Relaxed structures from a DFT study of gaseous YCl3(C2H4); name: trichloro(ethylene)yttrium

They can include metastable forms and fragments. An ion may have rearranged or come apart. Learned potentials proposed many of the starting structures.

The neutral form of YCl3(C2H4) (2 C, 3 Cl, 4 H and 1 Y atoms, singlet), relaxed in ωB97X-D3(BJ):
10
pbc="F F F"
Y 1.494 -0.17 -0.438
Cl 1.252 0.487 -2.783
Cl 1.499 -2.554 0.127
Cl 2.482 1.405 1.151
C -1.312 -0.028 -0.294
C -0.919 0.312 0.936
H -1.593 0.717 -1.032
H -1.383 -1.072 -0.594
H -0.862 1.348 1.254
H -0.657 -0.445 1.673

The cation of YCl3(C2H4) (2 C, 3 Cl, 4 H and 1 Y atoms, charge +1, doublet), relaxed in ωB97X-D3(BJ):
10
pbc="F F F"
Y 1.907 -1.496 -0.785
Cl 0.166 -1.506 -2.417
Cl 1.221 -2.751 1.115
Cl 1.719 0.93 -0.006
C -1.013 0.305 0.799
C -0.557 1.279 -0.094
H -1.308 -0.677 0.445
H -1.055 0.503 1.865
H -0.636 1.109 -1.162
H -0.444 2.304 0.239

The anion of YCl3(C2H4) (2 C, 3 Cl, 4 H and 1 Y atoms, charge -1, doublet), relaxed in ωB97X-D3(BJ):
10
pbc="F F F"
Y 0.378 0.597 1.055
Cl 0.945 2.947 0.334
Cl -1.453 0.661 2.806
Cl 2.285 -0.734 2.048
C -0.991 -0.516 -0.709
C 0.341 -0.541 -1.192
H -1.435 -1.4 -0.257
H -1.696 0.228 -1.071
H 0.948 -1.437 -1.099
H 0.679 0.196 -1.915

The neutral form of YCl2(C2H4) (2 C, 2 Cl, 4 H and 1 Y atoms, doublet), relaxed in ωB97X-D3(BJ):
9
pbc="F F F"
Y -0.415 1.347 0.051
Cl -2.65 1.861 -0.838
Cl 1.197 2.925 1.024
C 0.003 -1.011 0.607
C 0.544 -0.795 -0.678
H 0.656 -1.031 1.476
H -0.955 -1.513 0.719
H 1.615 -0.654 -0.8
H 0.004 -1.129 -1.561

The cation of YCl2(C2H4) (2 C, 2 Cl, 4 H and 1 Y atoms, charge +1, singlet), relaxed in ωB97X-D3(BJ):
9
pbc="F F F"
Y -0.571 1.491 0.738
Cl -2.61 1.55 -0.457
Cl 1.221 2.713 -0.202
C -0.085 -1.136 0.491
C 0.729 -0.731 -0.495
H 0.311 -1.426 1.464
H -1.145 -1.316 0.304
H 1.8 -0.628 -0.35
H 0.348 -0.517 -1.492

The anion of YCl2(C2H4) (2 C, 2 Cl, 4 H and 1 Y atoms, charge -1, singlet), relaxed in ωB97X-D3(BJ):
9
pbc="F F F"
Y -0.393 1.292 0.055
Cl -2.723 1.973 -0.766
Cl 1.189 3.08 0.988
C -0.066 -0.882 0.676
C 0.528 -0.642 -0.743
H 0.671 -1.204 1.419
H -0.901 -1.592 0.679
H 1.616 -0.763 -0.782
H 0.078 -1.261 -1.526
